Relaxed structures: P63/mmc La(0001) on Pmc21 AlGaN2(010) [wurtzite (10-10)]

8 cells of La(0001) on 6 of AlGaN2(010), with [1-100] along [100]; the film is strained by +1.8% and −3.3% in the plane and +0.9% along its normal. The learned potential PET-MAD placed the film on the substrate, for up to three pairs of terminations. DFT then relaxed up to 6 Å on each side of the interface, with the rest of the substrate held and the rest of the film rigid, and the same atoms of each slab alone.

The interface (Al48Ga48La32N96), relaxed in r2SCAN+rVV10:
224
Lattice="6.2829 0 0 0 15.2632 0 0 0 44.8" pbc="T T F"
N 0 1.965 6.924
N 3.142 1.965 6.924
N 0 7.053 6.924
N 3.142 7.053 6.924
N 0 12.14 6.924
N 3.142 12.14 6.924
Ga 0 0.17 7.138
Ga 3.141 0.17 7.138
Ga 0 5.258 7.138
Ga 3.141 5.258 7.138
Ga 0 10.345 7.138
Ga 3.141 10.345 7.138
Al 1.572 2.531 7.687
Al 4.713 2.531 7.687
Al 1.572 7.619 7.687
Al 4.713 7.619 7.687
Al 1.572 12.707 7.687
Al 4.713 12.707 7.687
N 1.571 4.422 7.793
N 4.713 4.422 7.793
N 1.571 9.51 7.793
N 4.713 9.51 7.793
N 1.571 14.598 7.793
N 4.713 14.598 7.793
N 1.57 1.895 9.528
N 4.712 1.895 9.528
N 1.57 6.983 9.528
N 4.712 6.983 9.528
N 1.57 12.07 9.528
N 4.712 12.07 9.528
Al 1.571 0.012 9.612
Al 4.712 0.012 9.612
Al 1.571 5.1 9.612
Al 4.712 5.1 9.612
Al 1.571 10.187 9.612
Al 4.712 10.187 9.612
N 0 4.499 10.438
N 3.141 4.499 10.438
N 0 9.587 10.438
N 3.141 9.587 10.438
N 0 14.674 10.438
N 3.141 14.674 10.438
Ga -0.001 2.53 10.456
Ga 3.141 2.53 10.456
Ga -0.001 7.618 10.456
Ga 3.141 7.618 10.456
Ga -0.001 12.706 10.456
Ga 3.141 12.706 10.456
Ga 0 0.002 12.296
Ga 3.142 0.002 12.296
N 0 1.963 12.325
N 3.142 1.963 12.325
Ga 0 5.09 12.296
Ga 3.142 5.09 12.296
N 0 7.051 12.325
N 3.142 7.051 12.325
Ga 0 10.178 12.296
Ga 3.142 10.178 12.296
N 0 12.139 12.325
N 3.142 12.139 12.325
Al 1.571 2.544 13.197
Al 4.712 2.544 13.197
N 1.571 4.433 13.234
N 4.712 4.433 13.234
Al 1.571 7.632 13.197
Al 4.712 7.632 13.197
N 1.571 9.52 13.234
N 4.712 9.52 13.234
Al 1.571 12.72 13.197
Al 4.712 12.72 13.197
N 1.571 14.608 13.234
N 4.712 14.608 13.234
Al 1.571 0 14.999
Al 4.712 0 14.999
N 1.571 1.889 14.962
N 4.712 1.889 14.962
Al 1.571 5.088 14.999
Al 4.712 5.088 14.999
N 1.571 6.976 14.962
N 4.712 6.976 14.962
Al 1.571 10.176 14.999
Al 4.712 10.176 14.999
N 1.571 12.064 14.962
N 4.712 12.064 14.962
Ga 0 2.546 15.9
Ga 3.142 2.546 15.9
N 0 4.507 15.871
N 3.142 4.507 15.871
Ga 0 7.634 15.9
Ga 3.142 7.634 15.9
N 0 9.595 15.871
N 3.142 9.595 15.871
Ga 0 12.722 15.9
Ga 3.142 12.722 15.9
N 0 14.683 15.871
N 3.142 14.683 15.871
Ga 0 0.002 17.731
Ga 3.142 0.002 17.731
Ga 0 5.09 17.731
Ga 3.142 5.09 17.731
Ga 0 10.178 17.731
Ga 3.142 10.178 17.731
N 0 1.963 17.76
N 3.142 1.963 17.76
N 0 7.051 17.76
N 3.142 7.051 17.76
N 0 12.139 17.76
N 3.142 12.139 17.76
Al 1.571 2.544 18.632
Al 4.712 2.544 18.632
Al 1.571 7.632 18.632
Al 4.712 7.632 18.632
Al 1.571 12.72 18.632
Al 4.712 12.72 18.632
N 1.571 4.433 18.669
N 4.712 4.433 18.669
N 1.571 9.52 18.669
N 4.712 9.52 18.669
N 1.571 14.608 18.669
N 4.712 14.608 18.669
Al 1.571 0 20.434
Al 4.712 0 20.434
N 1.571 1.889 20.397
N 4.712 1.889 20.397
Al 1.571 5.088 20.434
Al 4.712 5.088 20.434
N 1.571 6.976 20.397
N 4.712 6.976 20.397
Al 1.571 10.176 20.434
Al 4.712 10.176 20.434
N 1.571 12.064 20.397
N 4.712 12.064 20.397
Ga 0 2.546 21.335
Ga 3.142 2.546 21.335
N 0 4.507 21.306
N 3.142 4.507 21.306
Ga 0 7.634 21.335
Ga 3.142 7.634 21.335
N 0 9.595 21.306
N 3.142 9.595 21.306
Ga 0 12.722 21.335
Ga 3.142 12.722 21.335
N 0 14.683 21.306
N 3.142 14.683 21.306
Ga 3.148 0.013 23.159
Ga 6.276 0.013 23.157
N 0.009 1.967 23.193
N 3.131 1.967 23.195
Ga 0.007 5.091 23.162
Ga 3.136 5.09 23.162
N 3.149 7.048 23.196
N 6.279 7.048 23.197
Ga 3.151 10.177 23.152
Ga 6.274 10.176 23.154
N 0 12.133 23.182
N 3.145 12.134 23.182
Al 4.715 12.756 24.032
Al 1.569 2.547 24.102
Al 4.713 2.536 24.064
N 1.571 4.442 24.12
N 4.713 4.424 24.076
Al 1.574 7.637 24.055
Al 4.713 7.611 24.113
N 1.572 9.522 24.066
N 4.711 9.505 24.092
Al 1.572 12.694 24.06
N 1.569 14.579 24.054
N 4.713 14.638 24.112
N 4.715 1.907 25.829
Al 4.714 5.033 25.834
N 1.578 7.034 25.823
Al 1.573 10.125 25.827
Al 4.708 10.225 25.815
N 1.577 12.032 25.845
N 4.715 12.101 25.761
Al 1.565 15.208 25.787
Al 4.712 0.016 25.921
N 1.563 1.842 25.861
Al 1.57 5.138 25.876
N 4.716 6.946 25.901
N 0.008 4.541 26.815
N 3.137 4.539 26.816
N 3.151 9.673 26.801
N 6.271 9.675 26.784
Ga 3.163 12.723 26.775
Ga 6.27 12.693 26.786
N 0.007 14.69 26.813
N 3.126 14.703 26.793
Ga 3.17 2.492 26.865
Ga 6.25 2.51 26.882
Ga 3.107 7.641 26.897
Ga 0.046 7.655 26.879
La 1.56 0.367 28.651
La 4.771 5.771 28.714
La 1.614 11.082 28.726
La 1.623 4.181 28.845
La 4.729 9.594 28.788
La 4.725 13.755 29.115
La 4.693 2.168 29.75
La 1.563 7.547 29.78
La 2.62 13.236 31.995
La 6.004 3.753 32.118
La 2.686 1.735 32.192
La 5.768 7.531 32.193
La 2.816 9.492 32.213
La 5.837 11.42 32.215
La 2.944 5.526 32.284
La 6.05 15.127 32.292
La 0.081 1.865 35.281
La 3.223 3.773 35.281
La 0.081 5.681 35.281
La 3.223 7.589 35.281
La 0.081 9.497 35.281
La 3.223 11.405 35.281
La 0.081 13.312 35.281
La 3.223 15.22 35.281
La 2.109 1.861 38.057
La 5.25 3.768 38.057
La 2.109 5.676 38.057
La 5.25 7.584 38.057
La 2.109 9.492 38.057
La 5.25 11.4 38.057
La 2.109 13.308 38.057
La 5.25 15.216 38.057

The strained slab of P63/mmc La(0001) alone (La32), relaxed in r2SCAN+rVV10:
32
Lattice="6.2829 0 0 0 15.2632 0 0 0 22.4" pbc="T T F"
La 4.47 1.829 6.936
La 1.312 3.748 6.906
La 4.441 5.659 6.879
La 1.31 7.567 6.906
La 4.448 9.495 6.926
La 1.312 11.386 6.905
La 4.477 13.295 6.9
La 1.294 15.197 6.882
La 2.319 1.836 9.689
La 5.478 3.774 9.705
La 2.337 5.657 9.671
La 5.467 7.586 9.69
La 2.33 9.477 9.685
La 5.474 11.405 9.709
La 2.322 13.291 9.682
La 5.466 15.216 9.693
La 0.147 1.794 12.777
La 3.288 3.702 12.777
La 0.147 5.61 12.777
La 3.288 7.518 12.777
La 0.147 9.426 12.777
La 3.288 11.334 12.777
La 0.147 13.242 12.777
La 3.288 15.149 12.777
La 2.175 1.79 15.554
La 5.316 3.697 15.554
La 2.175 5.605 15.554
La 5.316 7.513 15.554
La 2.175 9.421 15.554
La 5.316 11.329 15.554
La 2.175 13.237 15.554
La 5.316 15.145 15.554
